Relaxed surfaces of IrO2 (Pa-3)

Miller indices refer to the conventional cell with roughly a = 4.9 Å. A slab's termination, or an adsorbate's site, needn't be the most stable one. Unless it was free, the lattice is the bulk crystal's, which may come from another functional.

A (111) slab with C added as an adsorbate (CIr16O32, net moment 4 μB), relaxed in r2SCAN with the first 24 atoms held:
49
Lattice="6.907 0 0 3.4535 5.9816 0 0 0 24.7498" pbc="T T F"
O 4.401 0.556 5.955
O 1.734 1.892 5.955
O 4.225 3.534 5.955
O 0 0 6.705
O 6.907 3.988 6.826
Ir 3.454 1.994 6.861
Ir 6.998 1.98 6.939
Ir 5.123 4.912 6.939
Ir 8.6 5.071 6.939
O 2.724 0.383 7.88
O 5.214 2.167 7.88
O 2.423 3.431 7.88
O 7.607 1.601 8.758
O 4.49 4.575 8.758
O 8.624 5.788 8.758
O 6.907 3.988 9.54
Ir 0 0 9.723
Ir 3.425 0.005 9.706
Ir 1.745 3.012 9.706
Ir 5.19 2.964 9.706
O 3.454 1.994 9.847
O 1.72 0.207 10.713
O 5.867 1.386 10.713
O 2.773 4.388 10.713
O 7.94 2.594 11.527
O 5.191 3.782 11.538
O 7.598 5.586 11.534
O 3.453 2.001 12.398
Ir 1.722 1.026 12.539
Ir 3.461 3.989 12.531
Ir 6.939 3.985 12.515
Ir 5.168 0.98 12.555
O 6.907 0.004 12.712
O 6.208 2.404 13.498
O 8.647 4.185 13.458
O 5.89 5.393 13.483
O 4.482 0.595 14.402
O 1.703 1.85 14.36
O 4.154 3.647 14.367
Ir 6.837 2.043 15.311
Ir 5.245 5.086 15.304
O 0.054 0.066 15.436
Ir 3.453 2.046 15.383
O 6.898 4.012 15.505
Ir 8.661 5.009 15.575
O 2.671 0.496 16.307
O 5.175 2.141 16.296
O 2.517 3.367 16.408
C 8.235 5.767 17.051

A (111) slab with C added as an adsorbate (CIr16O32, net moment 5.4 μB), relaxed in r2SCAN with the first 24 atoms held:
49
Lattice="6.907 0 0 3.4535 5.9816 0 0 0 24.7498" pbc="T T F"
O 4.401 0.556 5.955
O 1.734 1.892 5.955
O 4.225 3.534 5.955
O 0 0 6.705
O 6.907 3.988 6.826
Ir 3.454 1.994 6.861
Ir 6.998 1.98 6.939
Ir 5.123 4.912 6.939
Ir 8.6 5.071 6.939
O 2.724 0.383 7.88
O 5.214 2.167 7.88
O 2.423 3.431 7.88
O 7.607 1.601 8.758
O 4.49 4.575 8.758
O 8.624 5.788 8.758
O 6.907 3.988 9.54
Ir 0 0 9.723
Ir 3.425 0.005 9.706
Ir 1.745 3.012 9.706
Ir 5.19 2.964 9.706
O 3.454 1.994 9.847
O 1.72 0.207 10.713
O 5.867 1.386 10.713
O 2.773 4.388 10.713
O 7.948 2.601 11.541
O 5.186 3.782 11.538
O 7.591 5.577 11.543
O 3.45 1.995 12.397
Ir 1.715 1.019 12.549
Ir 5.166 0.976 12.543
Ir 6.91 3.985 12.533
Ir 3.475 3.979 12.551
O 10.354 5.98 12.71
O 6.2 2.391 13.499
O 8.645 4.139 13.524
O 5.847 5.379 13.491
O 4.47 0.548 14.295
O 1.676 1.814 14.384
O 4.166 3.605 14.385
Ir 6.786 1.98 15.312
Ir 8.647 4.876 15.335
Ir 5.228 5.044 15.316
Ir 3.412 1.99 15.411
O 10.341 5.97 15.421
O 6.884 3.965 15.55
O 2.678 0.417 16.293
O 5.155 2.061 16.295
C 2.547 3.442 16.545
O 2.514 3.569 17.722

A (111) slab with CH3 added as an adsorbate (CH3Ir16O32, net moment 5 μB), relaxed in r2SCAN with the first 24 atoms held:
52
Lattice="6.907 0 0 3.4535 5.9816 0 0 0 24.7498" pbc="T T F"
O 4.401 0.556 5.955
O 1.734 1.892 5.955
O 4.225 3.534 5.955
O 0 0 6.705
O 6.907 3.988 6.826
Ir 3.454 1.994 6.861
Ir 6.998 1.98 6.939
Ir 5.123 4.912 6.939
Ir 8.6 5.071 6.939
O 2.724 0.383 7.88
O 5.214 2.167 7.88
O 2.423 3.431 7.88
O 7.607 1.601 8.758
O 4.49 4.575 8.758
O 8.624 5.788 8.758
O 6.907 3.988 9.54
Ir 0 0 9.723
Ir 3.425 0.005 9.706
Ir 1.745 3.012 9.706
Ir 5.19 2.964 9.706
O 3.454 1.994 9.847
O 1.72 0.207 10.713
O 5.867 1.386 10.713
O 2.773 4.388 10.713
O 7.943 2.601 11.535
O 5.187 3.783 11.538
O 7.591 5.584 11.538
O 3.456 1.994 12.393
Ir 1.717 1.016 12.526
Ir 5.164 0.983 12.549
Ir 3.481 3.982 12.547
Ir 6.907 3.989 12.531
O 6.906 0 12.714
O 6.186 2.409 13.514
O 8.643 4.194 13.496
O 5.876 5.398 13.498
O 1.699 1.833 14.325
O 4.494 0.587 14.388
O 4.168 3.591 14.385
Ir 6.903 2.001 15.305
Ir 8.667 4.928 15.317
Ir 5.236 5.031 15.319
O 0.021 0.009 15.444
Ir 3.387 1.997 15.368
O 6.93 3.986 15.54
O 2.664 0.454 16.303
O 2.47 3.445 16.312
O 5.145 2.054 16.433
H 4.918 3.956 17.278
C 5.132 2.896 17.565
H 6.102 2.877 18.062
H 4.33 2.588 18.236

A (111) slab with CH3 added as an adsorbate (CH3Ir16O32, net moment 5.4 μB), relaxed in r2SCAN with the first 24 atoms held:
52
Lattice="6.907 0 0 3.4535 5.9816 0 0 0 24.7498" pbc="T T F"
O 4.401 0.556 5.955
O 1.734 1.892 5.955
O 4.225 3.534 5.955
O 0 0 6.705
O 6.907 3.988 6.826
Ir 3.454 1.994 6.861
Ir 6.998 1.98 6.939
Ir 5.123 4.912 6.939
Ir 8.6 5.071 6.939
O 2.724 0.383 7.88
O 5.214 2.167 7.88
O 2.423 3.431 7.88
O 7.607 1.601 8.758
O 4.49 4.575 8.758
O 8.624 5.788 8.758
O 6.907 3.988 9.54
Ir 0 0 9.723
Ir 3.425 0.005 9.706
Ir 1.745 3.012 9.706
Ir 5.19 2.964 9.706
O 3.454 1.994 9.847
O 1.72 0.207 10.713
O 5.867 1.386 10.713
O 2.773 4.388 10.713
O 7.943 2.608 11.544
O 5.177 3.785 11.537
O 7.593 5.581 11.528
O 3.451 1.992 12.407
Ir 1.722 1.007 12.533
Ir 5.159 0.977 12.539
Ir 6.892 4.017 12.517
Ir 3.477 3.986 12.563
O 10.358 5.981 12.707
O 6.189 2.4 13.485
O 8.628 4.175 13.496
O 5.854 5.4 13.457
O 4.457 0.544 14.354
O 1.672 1.792 14.356
O 4.157 3.607 14.43
Ir 6.781 1.981 15.304
Ir 8.614 4.882 15.311
Ir 3.421 1.971 15.382
O 10.308 5.969 15.407
O 6.849 3.967 15.532
Ir 5.174 5.028 15.484
O 2.723 0.455 16.326
O 5.143 1.998 16.291
O 2.391 3.357 16.267
C 4.769 4.606 17.466
H 4.141 3.731 17.59
H 5.732 4.451 17.949
H 4.283 5.48 17.902

A (111) slab with CO added as an adsorbate (CIr12O25), relaxed in RPBE with the first 21 atoms held:
38
Lattice="7.0037 0 0 3.5019 6.0654 0 0 0 22.0311" pbc="T T F"
O 4.468 0.565 5.944
O 1.758 1.914 5.944
O 4.28 3.586 5.944
O 0 0 6.66
O 7.004 4.044 6.801
Ir 3.502 2.022 6.86
Ir 7.105 2.008 6.942
Ir 5.19 4.974 6.942
Ir 8.716 5.149 6.942
O 2.772 0.373 7.898
O 5.295 2.215 7.898
O 2.438 3.478 7.898
O 7.734 1.604 8.779
O 4.526 4.631 8.779
O 8.751 5.896 8.779
O 7.004 4.044 9.615
Ir 0 0 9.766
Ir 3.502 0 9.766
Ir 1.751 3.033 9.766
Ir 5.253 3.033 9.766
O 3.502 2.022 9.916
O 1.753 0.152 10.747
O 5.943 1.428 10.766
O 2.771 4.462 10.75
O 8.053 2.572 11.615
O 5.218 3.83 11.633
O 7.726 5.661 11.648
Ir 1.781 0.909 12.574
Ir 3.407 4.028 12.573
Ir 6.999 4.021 12.649
Ir 5.298 1.033 12.732
O 3.451 2.028 12.704
O 3.527 6.025 12.842
O 8.75 4.112 13.575
O 6.034 5.482 13.574
O 6.315 2.52 13.655
C 4.876 0.547 14.495
O 4.718 0.363 15.618
